Relaxed surfaces of Rb2AuBi (Cmcm)

Miller indices refer to the conventional cell with roughly a = 11.1 Å, b = 8.2 Å, c = 6.8 Å. A slab's termination, or an adsorbate's site, needn't be the most stable one. Unless it was free, the lattice is the bulk crystal's, which may come from another functional.

A (110) slab (6 Au, 6 Bi and 12 Rb atoms), relaxed in r2SCAN+rVV10:
24
Lattice="6.8192 0 0 0 6.9348 0 0 0 35.0592" pbc="T T F"
Rb 3.028 1.734 8.395
Bi 1.245 5.201 9.167
Rb 6.517 1.734 10.293
Au 2.373 3.666 11.163
Au 2.373 6.736 11.163
Rb 5.421 5.201 11.89
Bi 3.583 1.734 12.723
Rb 2.402 5.201 14.288
Rb 0.241 1.734 14.421
Bi 5.811 5.201 15.804
Rb 4.057 1.734 16.538
Au 0.232 0 17.53
Au 0.232 3.467 17.53
Rb 3.225 5.201 18.521
Bi 1.472 1.734 19.255
Rb 0.222 5.201 20.638
Rb 4.881 1.734 20.772
Bi 3.7 5.201 22.337
Rb 1.861 1.734 23.169
Au 4.909 0.198 23.896
Au 4.909 3.269 23.896
Rb 0.766 5.201 24.766
Bi 6.038 1.734 25.892
Rb 4.254 5.201 26.665
